Relaxed structures from a DFT study of interstitial Mo in Al5Mo (R-3c)

They can include metastable forms and reference structures, such as a clean host or a free molecule. Learned potentials proposed many of the starting structures, and made any amorphous part.

A periodic cell (Al160Mo33), relaxed in r2SCAN:
193
Lattice="9.8071 5.6621 8.7374 -9.8071 5.6621 8.7374 0 -11.3243 8.7374" pbc="T T T"
Al 0.847 -1.366 2.184
Al -1.602 -0.038 2.186
Al 0.767 1.412 2.184
Al 0.01 -2.819 4.31
Al -2.464 1.419 4.305
Al 2.445 1.415 4.306
Mo -2.443 -1.393 4.369
Mo 2.449 -1.405 4.364
Al -0.011 0.004 4.425
Al -0.78 -6.998 6.548
Al 1.605 -2.77 6.542
Al 1.656 0.032 6.531
Al 4.043 1.44 6.548
Al -0.864 1.466 6.545
Al -0.757 -4.237 6.559
Al -0.848 -1.453 6.56
Al 4.048 -1.455 6.557
Al -3.228 0.003 6.552
Al -5.75 1.467 6.551
Al -3.31 2.793 6.552
Al 1.584 2.795 6.57
Al 6.513 2.781 6.566
Al -0.804 4.24 6.57
Al 4.106 4.163 6.593
Al 2.42 -4.302 8.593
Al 0.007 -8.5 8.677
Mo 2.451 -7.074 8.745
Al -2.459 -4.244 8.666
Mo 0.006 -2.846 8.739
Al 2.404 -1.318 8.697
Al -4.917 0.005 8.673
Al -0.035 0.042 8.685
Al 4.874 0.031 8.669
Mo -2.474 1.43 8.729
Mo 2.437 1.441 8.735
Al -7.353 4.244 8.68
Al 7.361 4.244 8.672
Al -2.468 4.253 8.686
Al 2.425 4.269 8.688
Mo -9.791 5.656 8.742
Mo -0.024 5.665 8.747
Mo -2.431 -7.06 8.763
Al -0.019 -5.676 8.781
Mo 4.857 -2.791 8.792
Al -2.471 -1.407 8.787
Mo 7.354 1.412 8.758
Al -4.915 2.841 8.787
Al -0.017 2.837 8.818
Al 4.897 2.84 8.809
Mo 4.909 5.645 8.764
Al 2.822 -2.888 10.684
Al 5.837 -1.229 10.806
Al -1.613 -8.452 10.925
Al 3.3 -8.445 10.924
Al 0.825 -7.141 10.914
Al -1.725 -5.671 10.924
Al 3.179 -5.635 10.896
Al 0.701 -4.302 10.935
Al -4.09 -4.214 10.911
Al -1.689 -2.88 10.891
Al -4.168 -1.409 10.912
Al 0.57 -1.395 10.85
Al -6.531 0.047 10.923
Al 3.274 0.048 10.93
Al -1.692 0.087 10.917
Al -8.948 1.386 10.922
Al -4.107 1.393 10.911
Al 5.76 1.468 10.936
Al -6.59 2.838 10.921
Al -1.686 2.826 10.934
Al 3.216 2.842 10.916
Al 8.145 2.858 10.917
Al -4.068 4.286 10.919
Al 0.826 4.282 10.927
Al 5.755 4.313 10.923
Al -6.512 5.624 10.921
Al -1.625 5.613 10.924
Al 3.29 5.614 10.929
Al -4.136 7.062 10.918
Al 0.74 7.061 10.941
Al 0.855 1.324 10.958
Al 5.618 -4.079 11.069
Al 4.159 -2.046 12.473
Mo 1.992 -1.122 12.926
Al 4.829 -5.95 12.992
Al -4.907 -5.66 13.04
Al -7.341 -1.418 13.046
Al -2.504 -1.401 13.038
Al -2.453 7.073 13.047
Al 2.448 7.081 13.042
Mo -0.009 -8.489 13.109
Al -0.031 -5.689 13.063
Mo 2.534 -4.286 13.111
Mo -7.344 -4.247 13.106
Mo -2.458 -4.237 13.101
Al -0.051 -2.861 13.131
Al 7.341 -1.427 13.056
Mo -9.779 0.015 13.104
Mo -4.922 0.012 13.11
Mo -0.195 0.094 13.143
Mo 5.018 0.173 13.114
Al -4.92 2.846 13.056
Al -0.028 2.854 13.063
Al 4.917 2.888 13.056
Mo 2.435 4.25 13.109
Mo -2.472 4.259 13.115
Mo -4.902 8.452 13.111
Mo 0.004 8.483 13.107
Al -2.471 -7.08 13.166
Al 2.4 -7.101 13.173
Al -4.916 -2.828 13.165
Al -7.349 1.426 13.164
Al 7.404 1.446 13.169
Al -2.522 1.466 13.177
Al 2.514 1.483 13.2
Al -4.907 5.652 13.164
Al -0.01 5.664 13.169
Al 4.899 5.678 13.166
Al 5.24 -3.645 13.726
Al 3.977 -1.399 15.082
Al 1.66 -2.726 15.177
Al -5.671 -7.072 15.284
Al -8.162 -5.635 15.295
Al -3.296 -5.609 15.288
Al 1.507 -5.615 15.277
Al 6.478 -5.601 15.289
Al -5.738 -4.286 15.29
Al -0.856 -4.272 15.292
Al -8.096 -2.836 15.3
Al -3.235 -2.819 15.291
Al -5.728 -1.351 15.31
Al -0.877 -1.344 15.297
Al -8.179 -0.058 15.261
Al 6.531 -0.05 15.285
Al -3.28 -0.019 15.294
Al 1.607 0.004 15.295
Al -5.651 1.432 15.302
Al 4.161 1.426 15.324
Al -0.812 1.463 15.334
Al -3.325 2.907 15.326
Al 1.594 2.884 15.31
Al 6.513 2.869 15.286
Al -0.844 4.224 15.294
Al 4.052 4.215 15.295
Al -3.227 5.675 15.297
Al 1.682 5.673 15.286
Al -0.846 7.123 15.298
Al 1.608 8.451 15.29
Al 6.824 -2.78 15.388
Al 3.818 -4.462 15.498
Al 4.912 -2.822 17.35
Al -4.908 -2.827 17.416
Al 0.014 -2.817 17.382
Al 2.453 1.41 17.417
Al 0.015 5.673 17.421
Mo -4.905 -5.658 17.47
Al 7.369 -4.27 17.547
Al -7.348 -4.247 17.539
Al -2.455 -4.239 17.533
Mo -2.453 -1.407 17.473
Mo 2.481 -1.426 17.459
Al 0.001 0.01 17.537
Al 4.898 -0.03 17.5
Al -2.5 1.433 17.456
Mo -0.011 2.849 17.498
Mo 4.894 2.838 17.474
Al 2.445 4.247 17.54
Al -2.405 4.255 17.495
Mo 2.452 7.08 17.47
Al 0.006 8.494 17.533
Al 2.366 -4.228 17.588
Al -4.892 0.037 17.572
Al 5.663 -4.232 19.647
Al -1.59 -2.797 19.645
Al 3.302 -2.79 19.645
Al -4.034 -1.496 19.625
Al 0.853 -1.471 19.64
Al 5.727 -1.465 19.645
Al -1.7 -0.002 19.649
Al 3.217 -0.004 19.647
Al 0.831 1.452 19.666
Al -1.614 2.784 19.674
Al 3.284 2.781 19.654
Al 0.769 4.249 19.667
Al -1.569 5.734 19.676
Mo 4.901 -2.828 21.838
Al 0.045 -0.034 21.775
Al -2.417 -1.442 21.901
Al 2.462 -1.426 21.889
Mo -2.291 1.35 21.858
Al 0.032 2.84 21.915
Al -0.767 -1.413 24.028
Al -0.76 1.331 24.035

A periodic cell (Al160Mo33), relaxed in r2SCAN:
193
Lattice="9.8071 5.6621 8.7374 -9.8071 5.6621 8.7374 0 -11.3243 8.7374" pbc="T T T"
Al -1.59 -0.069 2.225
Al 0.781 1.386 2.216
Al 0.095 -2.946 4.202
Al -2.428 1.415 4.323
Al 2.459 1.396 4.323
Mo -2.451 -1.385 4.46
Al 0.015 -0.014 4.491
Al -1.125 -2.738 6.37
Mo -0.984 -5.052 6.506
Al 1.518 -2.891 6.533
Al -3.498 0.098 6.501
Al -0.818 1.856 6.53
Al 1.668 2.804 6.543
Al 1.569 -5.776 6.569
Al 4.04 -1.5 6.556
Al 1.672 -0.04 6.591
Al 4.071 1.431 6.555
Al -3.346 2.84 6.561
Al 4.154 4.228 6.556
Al -1.107 -0.5 6.852
Al -2.405 -4.245 8.588
Mo -2.41 1.345 8.65
Al 0.05 -8.585 8.724
Al 2.454 -4.256 8.669
Al -4.956 -0.024 8.697
Al 4.91 -0.021 8.677
Al -7.352 4.213 8.691
Al -2.426 4.233 8.666
Al 7.364 4.222 8.704
Al 2.476 4.255 8.681
Mo -4.894 5.634 8.74
Mo 4.912 5.641 8.745
Al 0.035 -5.719 8.759
Mo 0.022 -2.739 8.759
Al -2.532 -1.478 8.814
Al 2.471 -1.455 8.794
Mo 2.495 1.436 8.752
Al -4.904 2.806 8.802
Al 4.923 2.818 8.805
Al 0.048 2.882 8.808
Mo -9.797 5.616 8.762
Al 0.179 0.083 8.856
Al -1.594 -8.459 10.921
Al -4.037 -7.142 10.922
Al 0.857 -7.123 10.905
Al -1.66 -5.668 10.904
Al 3.236 -5.666 10.916
Al -4.026 -4.226 10.891
Al 0.854 -4.208 10.892
Al -1.593 -2.895 10.904
Al 3.308 -2.885 10.924
Al -4.156 -1.448 10.933
Al 5.684 -1.44 10.928
Al -6.525 -0.008 10.926
Al -1.589 0.003 10.905
Al 3.298 0.028 10.923
Al -4.045 1.329 10.9
Al 5.752 1.343 10.936
Al -6.593 2.789 10.926
Al -1.689 2.795 10.898
Al 3.227 2.832 10.921
Al -8.957 4.28 10.931
Al -4.054 4.266 10.917
Al 0.842 4.299 10.93
Al 5.761 4.282 10.942
Al -6.506 5.583 10.937
Al -1.615 5.6 10.916
Al 3.285 5.612 10.911
Al -4.138 7.053 10.926
Al 0.761 7.073 10.919
Al 5.685 7.06 10.931
Al 0.792 -1.432 10.962
Al 0.874 1.413 10.977
Al 8.111 2.807 10.957
Al -4.889 -5.679 13.038
Al 4.918 -5.672 13.047
Al 0.034 -5.634 13.017
Al -7.34 -1.474 13.05
Al -2.448 -1.435 13.039
Al -4.904 2.795 13.043
Al 4.87 2.811 13.033
Al -2.458 7.057 13.049
Al 2.427 7.066 13.04
Mo 0.036 -8.434 13.073
Mo -2.442 -4.258 13.102
Mo 2.464 -4.253 13.1
Mo 7.381 -4.235 13.132
Al 2.46 -1.429 13.05
Al 7.383 -1.391 13.084
Mo -4.889 -0.031 13.102
Mo -0.003 -0.005 13.12
Mo 4.87 -0.026 13.098
Al -2.455 1.391 13.149
Al -0.029 2.826 13.054
Mo -7.359 4.201 13.116
Mo -2.457 4.223 13.097
Mo 2.429 4.231 13.099
Al 4.838 5.642 13.124
Mo -4.892 8.475 13.111
Mo -0.002 8.473 13.106
Mo 4.906 8.474 13.114
Al -2.434 -7.08 13.152
Al 2.472 -7.068 13.159
Al -4.896 -2.863 13.163
Al 0.005 -2.834 13.154
Al 4.912 -2.837 13.163
Al -7.322 1.335 13.156
Al 2.438 1.397 13.172
Al 7.349 1.4 13.197
Al -4.904 5.626 13.171
Al -0.019 5.645 13.157
Al -5.685 -7.074 15.288
Al -0.737 -6.915 15.258
Al -8.185 -5.656 15.302
Al 6.515 -5.663 15.299
Al -3.29 -5.613 15.288
Al 1.632 -5.61 15.286
Al -5.733 -4.309 15.297
Al 4.065 -4.308 15.29
Al -0.837 -4.241 15.295
Al -8.089 -2.889 15.297
Al 6.527 -2.926 15.324
Al -3.225 -2.837 15.288
Al 1.678 -2.846 15.29
Al 8.973 -1.792 15.285
Al -5.74 -1.387 15.296
Al -0.852 -1.383 15.288
Al 4.036 -1.419 15.287
Al 6.409 -0.153 15.282
Al -3.296 -0.055 15.289
Al 1.587 -0.066 15.297
Al -5.695 1.388 15.293
Al -0.789 1.393 15.29
Al 4.06 1.353 15.303
Al -3.303 2.847 15.287
Al 1.574 2.846 15.285
Al 6.233 2.839 15.283
Al -0.864 4.175 15.283
Al 3.962 4.202 15.292
Al -3.225 5.635 15.292
Al 1.647 5.651 15.281
Al -0.854 7.094 15.288
Al 3.991 7.138 15.288
Al -3.287 8.423 15.296
Al 1.585 8.437 15.298
Al -0.77 9.853 15.307
Al -4.895 -2.851 17.421
Al 4.91 -2.851 17.439
Al 0.005 -2.832 17.424
Al -2.455 1.398 17.423
Al 2.432 1.392 17.422
Al -0.017 5.623 17.398
Mo 0.012 -5.649 17.48
Al -2.449 -4.254 17.538
Al 2.456 -4.247 17.533
Mo -7.318 -1.457 17.497
Mo 7.369 -1.459 17.466
Mo -2.449 -1.432 17.477
Mo 2.457 -1.436 17.474
Al -4.897 -0.015 17.536
Al -0.015 -0.024 17.533
Al 4.906 -0.016 17.542
Mo -4.897 2.811 17.476
Mo -0.009 2.797 17.461
Mo 4.858 2.815 17.481
Al -2.458 4.218 17.539
Al 2.429 4.213 17.533
Mo -2.446 7.06 17.481
Mo 2.444 7.057 17.468
Al -0.008 8.462 17.546
Al -7.329 -4.286 17.554
Al 7.372 -4.281 17.551
Al 0.852 1.401 19.643
Al 0.789 4.179 19.623
Al 0.858 6.957 19.6
Al -6.511 -2.81 19.676
Al -1.61 -2.799 19.663
Al 3.306 -2.806 19.663
Al -4.061 -1.48 19.661
Al 0.85 -1.478 19.661
Al -1.689 -0.008 19.668
Al 3.232 -0.027 19.654
Al -4.046 1.451 19.668
Al 3.3 2.744 19.654
Al -1.598 2.789 19.669
Al -1.616 5.685 19.654
Mo 0.06 5.538 21.735
Al 0.011 -0.045 21.79
Mo 2.477 1.363 21.84
Al 0.078 2.742 21.846
Al -2.446 -1.434 21.906
Al 2.459 -1.443 21.902
Al -0.83 1.246 24.046

A periodic cell (Al160Mo33), relaxed in r2SCAN:
193
Lattice="9.8071 5.6621 8.7374 -9.8071 5.6621 8.7374 0 -11.3243 8.7374" pbc="T T T"
Al -1.57 -0.075 2.193
Al 0.817 1.373 2.205
Al 0.017 -2.846 4.306
Al -2.407 1.414 4.316
Al 2.484 1.411 4.315
Mo -2.41 -1.389 4.366
Al 0.035 0 4.426
Mo -4.878 2.821 4.381
Mo 0.038 2.816 4.387
Al -0.746 -1.429 6.545
Al -0.478 -7.256 6.563
Al -0.617 -4.217 6.566
Al 1.666 -2.795 6.561
Al -3.119 -2.568 6.565
Al 1.72 0.003 6.551
Al -3.164 0.08 6.556
Al -5.722 1.523 6.56
Al -0.796 1.47 6.563
Al 4.08 1.456 6.56
Al -3.261 2.81 6.567
Al 1.644 2.79 6.558
Al -0.728 4.246 6.564
Al 4.151 4.237 6.559
Al 0.043 -8.61 8.739
Al -2.431 -4.254 8.651
Al 2.458 -4.262 8.684
Mo 0.044 -2.82 8.749
Al -4.849 0.043 8.723
Al 0.027 -0.003 8.676
Al 4.908 -0.011 8.694
Mo -7.336 1.399 8.734
Mo -2.423 1.423 8.749
Mo 2.462 1.411 8.728
Al -7.331 4.222 8.684
Al -2.423 4.25 8.691
Al 2.479 4.232 8.699
Al 7.384 4.219 8.684
Mo -9.77 5.609 8.746
Mo -4.88 5.649 8.742
Mo 4.928 5.628 8.745
Al -0.03 -5.678 8.765
Al -2.413 -1.402 8.815
Al 2.463 -1.434 8.798
Al -4.877 2.842 8.808
Al 0.024 2.849 8.793
Al 4.923 2.813 8.809
Mo 0.028 5.65 8.75
Mo -2.37 -7.197 8.85
Al 0.84 -7.136 10.916
Al -1.659 -5.672 10.931
Al 3.223 -5.684 10.917
Al -4.03 -4.21 10.891
Al 0.861 -4.232 10.919
Al -1.583 -2.899 10.911
Al 3.3 -2.897 10.924
Al -4.132 -1.437 10.906
Al 0.783 -1.432 10.925
Al -6.5 0.018 10.917
Al -1.61 0.032 10.927
Al 3.3 0.009 10.886
Al 8.195 0.014 10.944
Al 5.76 1.342 10.944
Al -4.046 1.371 10.938
Al 0.795 1.36 10.87
Al -6.574 2.807 10.922
Al -1.687 2.831 10.918
Al 3.248 2.788 10.942
Al -8.944 4.26 10.931
Al -4.049 4.288 10.928
Al 5.788 4.286 10.914
Al -6.496 5.598 10.924
Al -1.586 5.609 10.932
Al 3.328 5.577 10.947
Al -4.122 7.067 10.922
Al 0.789 7.054 10.931
Al 5.725 7.057 10.922
Al -1.557 -8.508 10.962
Al -3.998 -7.179 10.986
Al 5.673 -1.433 10.957
Al 8.128 2.784 10.957
Al 0.88 4.271 10.95
Al -4.868 -5.676 13.039
Al 0.032 -5.677 13.046
Al 4.917 -5.681 13.049
Al -7.33 -1.453 13.034
Al -2.446 -1.444 13.042
Al 2.294 1.296 12.99
Al -0.063 2.809 13.04
Al 5.003 2.865 13.032
Al -2.442 7.066 13.048
Al 2.478 7.061 13.046
Mo -7.316 -4.284 13.086
Mo -2.436 -4.266 13.103
Mo 2.47 -4.268 13.11
Al -4.883 -2.856 13.144
Al 2.481 -1.458 13.053
Al 7.391 -1.481 13.088
Mo -9.772 -0.038 13.119
Mo -4.885 -0.023 13.103
Mo -0.036 -0.033 13.096
Mo 4.816 0.022 13.09
Al -7.337 1.395 13.146
Al -4.901 2.822 13.053
Mo -7.336 4.227 13.111
Mo -2.464 4.238 13.105
Mo -4.887 8.477 13.108
Mo 0.024 8.465 13.108
Al -2.405 -7.088 13.187
Al 2.473 -7.089 13.162
Al 0.019 -2.853 13.171
Al 4.914 -2.843 13.179
Al -2.467 1.394 13.167
Mo 2.496 4.169 13.198
Al 0.003 5.628 13.182
Al -4.901 5.652 13.162
Al 4.955 5.69 13.151
Al 7.335 1.37 13.261
Al 3.444 2.119 14.992
Al -5.643 -7.068 15.288
Al -8.167 -5.653 15.283
Al -3.261 -5.628 15.297
Al 1.642 -5.63 15.298
Al 6.527 -5.637 15.289
Al -5.691 -4.32 15.278
Al -0.811 -4.303 15.293
Al 4.102 -4.287 15.291
Al -8.015 -2.91 15.276
Al -3.194 -2.856 15.289
Al 1.736 -2.838 15.292
Al 6.674 -2.838 15.279
Al -5.704 -1.401 15.286
Al -0.818 -1.4 15.293
Al 4.201 -1.351 15.315
Mo 7.322 -0.263 15.342
Al -3.283 -0.073 15.292
Al 1.654 -0.058 15.257
Al -8.08 -0.043 15.261
Al -5.652 1.399 15.296
Al -0.805 1.368 15.305
Al -3.308 2.854 15.299
Al 1.259 3.046 15.318
Al -5.725 4.196 15.296
Al -0.993 4.253 15.328
Al 4.12 4.489 15.347
Al -3.259 5.677 15.29
Al 1.669 5.728 15.287
Al -0.845 7.116 15.298
Al -3.282 8.447 15.297
Al 1.618 8.459 15.297
Al -0.753 9.883 15.288
Al 5.388 1.015 15.481
Al -4.886 -2.85 17.417
Al 0.036 -2.853 17.414
Al 4.961 -2.906 17.429
Al -2.466 1.398 17.426
Al 2.464 1.391 17.355
Mo 4.882 2.842 17.388
Al -0.002 5.641 17.433
Al -7.317 -4.284 17.532
Al -2.426 -4.257 17.536
Al 2.489 -4.269 17.542
Al 7.403 -4.295 17.535
Mo -7.373 -1.437 17.453
Mo -2.437 -1.44 17.474
Mo 2.499 -1.44 17.47
Al -4.897 -0.022 17.538
Al 0.019 -0.021 17.525
Mo -4.899 2.813 17.485
Mo -0.064 2.825 17.512
Al 2.445 4.221 17.526
Mo -2.443 7.059 17.483
Al 0.012 8.468 17.547
Al 4.96 -0.146 17.647
Al -2.488 4.227 17.569
Al 0.875 -1.488 19.649
Al -1.661 -0.018 19.647
Al 0.866 1.427 19.632
Al 3.311 2.753 19.623
Al -6.499 -2.793 19.654
Al -1.583 -2.804 19.659
Al 3.338 -2.81 19.659
Al -4.039 -1.475 19.662
Al 3.228 -0.017 19.654
Al -4.062 1.437 19.669
Al -1.611 2.769 19.68
Al 0.772 4.224 19.665
Al 0.852 6.998 19.663
Al 0.025 -0.047 21.768
Mo -2.43 1.357 21.826
Al -2.434 -1.438 21.901
Al 2.483 -1.441 21.895
Al 0.059 2.737 21.862
Al -0.804 1.31 24.026

A periodic cell (Al160Mo33), relaxed in r2SCAN:
193
Lattice="9.8071 5.6621 8.7374 -9.8071 5.6621 8.7374 0 -11.3243 8.7374" pbc="T T T"
Al 0.721 -1.259 2.215
Al 0.015 -2.81 4.321
Al -2.443 1.425 4.319
Al 2.458 1.445 4.314
Mo -2.433 -1.406 4.371
Mo 2.423 -1.349 4.399
Al -0.003 0.05 4.456
Al -0.816 -7.026 6.547
Al 4.086 1.456 6.534
Al -3.264 2.808 6.51
Al 4.159 4.243 6.549
Al -0.733 -4.229 6.55
Al -3.253 -2.761 6.582
Al 1.63 -2.773 6.552
Al -0.82 -1.434 6.569
Al -3.189 0.011 6.569
Al 1.698 0.018 6.568
Al -5.697 1.463 6.567
Al -0.829 1.474 6.581
Al 1.626 2.807 6.557
Al -4.882 3.035 8.615
Mo -0.001 -11.301 8.73
Al 0.007 -8.483 8.678
Mo -2.427 -7.077 8.736
Al -2.432 -4.246 8.668
Al 2.494 -4.242 8.659
Mo 0.048 -2.834 8.744
Al 2.56 -1.412 8.749
Al -4.886 -0.096 8.657
Al 0.072 0.009 8.713
Al 4.955 0.01 8.655
Mo 2.511 1.434 8.713
Mo -2.517 1.488 8.715
Al -7.371 4.32 8.665
Al -2.403 4.25 8.678
Al 2.472 4.252 8.674
Al 7.368 4.251 8.673
Al 0.025 -5.66 8.771
Mo -7.269 1.423 8.823
Al 0.014 2.835 8.804
Al 4.929 2.835 8.788
Al -2.425 -1.367 8.885
Al -5.019 1.628 10.617
Al 0.775 -9.878 10.924
Al -1.596 -8.456 10.921
Al 0.864 -7.121 10.92
Al -1.652 -5.7 10.923
Al 3.262 -5.676 10.911
Al -4.041 -4.294 10.907
Al 0.899 -4.297 10.885
Al -1.562 -3.012 10.928
Al 3.414 -2.92 10.901
Al -4.242 -1.669 10.927
Al 1.139 -1.611 10.925
Al 5.713 -1.417 10.908
Al 3.365 0.05 10.913
Al 8.191 0.039 10.922
Al 0.888 1.309 10.904
Al 5.773 1.381 10.913
Al -1.636 2.707 10.94
Al 3.239 2.835 10.914
Al 8.124 2.844 10.922
Al -6.915 3.057 10.942
Al -4.029 4.266 10.882
Al 0.858 4.261 10.916
Al 5.752 4.289 10.922
Al -1.58 5.586 10.916
Al 3.307 5.619 10.921
Al -6.493 5.684 10.929
Al 8.162 5.654 10.915
Al 0.79 7.063 10.923
Al 5.68 7.071 10.922
Mo -1.017 -0.54 10.967
Al -6.733 -0.143 10.971
Al -3.091 0.496 11.105
Al -4.89 -5.676 13.038
Al 0.014 -5.651 13.046
Al 4.927 -5.66 13.041
Al -2.437 -1.422 13.013
Al 7.387 -1.416 13.046
Mo -4.926 0.021 13.013
Al -4.879 2.842 12.98
Al 4.939 2.828 13.047
Al -2.417 7.065 13.039
Mo 0.016 -8.48 13.11
Mo -2.442 -4.282 13.112
Mo 2.459 -4.213 13.078
Al -0.003 -2.789 13.126
Al -7.367 -1.476 13.085
Al 2.572 -1.386 13.101
Mo -9.785 0 13.096
Mo 4.966 0.002 13.108
Al 0.091 2.827 13.054
Mo -2.41 4.227 13.094
Mo 2.491 4.25 13.108
Al -4.878 5.664 13.149
Al 2.476 7.069 13.061
Mo 0.022 8.483 13.113
Al -2.432 -7.07 13.16
Al 2.472 -7.064 13.163
Al -4.899 -2.864 13.177
Al 4.952 -2.838 13.157
Mo 0.141 -0.003 13.213
Al -7.338 1.443 13.15
Al 2.515 1.406 13.16
Al 7.381 1.426 13.172
Al 0.035 5.65 13.167
Al 4.927 5.662 13.171
Al -2.3 1.447 13.271
Al -5.686 -7.022 15.232
Al -5.634 1.426 15.248
Al -0.747 -7.064 15.286
Al -3.274 -5.616 15.287
Al 1.628 -5.603 15.279
Al 6.527 -5.618 15.285
Al -5.739 -4.276 15.289
Al -0.81 -4.284 15.281
Al 4.071 -4.291 15.279
Al -8.117 -2.836 15.3
Al -3.186 -2.834 15.274
Al 1.694 -2.814 15.278
Al 6.612 -2.828 15.286
Al -5.727 -1.357 15.268
Al -0.823 -1.382 15.293
Al 4.12 -1.386 15.304
Al -3.275 -0.059 15.254
Al 1.684 -0.052 15.324
Al -8.171 -0.034 15.279
Al 6.548 -0.039 15.293
Al -0.688 1.397 15.348
Al 4.182 1.405 15.293
Al 1.652 2.845 15.284
Al -3.277 2.883 15.279
Al -5.709 4.206 15.256
Al -0.804 4.184 15.284
Al 4.083 4.176 15.276
Al -3.18 5.657 15.273
Al 1.735 5.662 15.31
Al -0.813 7.122 15.293
Al -3.269 8.443 15.284
Al 1.643 8.434 15.312
Al -0.749 9.901 15.294
Al -4.878 -2.814 17.404
Al 0.026 -2.844 17.408
Al 4.922 -2.849 17.414
Al -2.425 1.4 17.401
Al 2.473 1.385 17.415
Mo -4.854 2.824 17.448
Al 0.026 5.656 17.408
Mo 0.025 -5.66 17.472
Mo 4.923 -5.661 17.471
Mo -4.896 -5.607 17.458
Al 2.47 -4.252 17.524
Al -7.347 -4.215 17.529
Al -2.426 -4.244 17.533
Al 7.363 -4.236 17.524
Mo -7.329 -1.412 17.465
Mo -2.429 -1.412 17.466
Mo 2.481 -1.433 17.486
Al -4.874 0.002 17.506
Al 0.03 -0.028 17.549
Al 4.919 -0.023 17.526
Mo 0.019 2.821 17.48
Mo 4.9 2.79 17.466
Al -2.417 4.24 17.519
Al 2.451 4.196 17.513
Mo -2.418 7.079 17.47
Al 0.028 8.515 17.544
Al -4.01 1.435 19.641
Al -1.607 2.766 19.65
Al 0.775 7.022 19.649
Al -4.103 -4.246 19.655
Al -6.484 -2.775 19.654
Al -1.585 -2.8 19.655
Al 3.307 -2.811 19.657
Al -4.03 -1.46 19.652
Al 0.86 -1.485 19.664
Al 5.759 -1.483 19.651
Al -1.663 -0.017 19.659
Al 3.23 -0.038 19.662
Al 0.837 1.428 19.666
Al 3.25 2.708 19.655
Al 0.721 4.202 19.66
Mo -4.877 -2.824 21.836
Mo 4.911 -2.83 21.827
Al 0.009 -0.018 21.79
Mo -2.431 1.41 21.842
Mo 2.458 1.395 21.849
Al -2.433 -1.424 21.898
Al 2.446 -1.437 21.893
Al 0.001 2.81 21.907
Al 1.606 0.054 24.018
Al -0.837 1.371 24.028
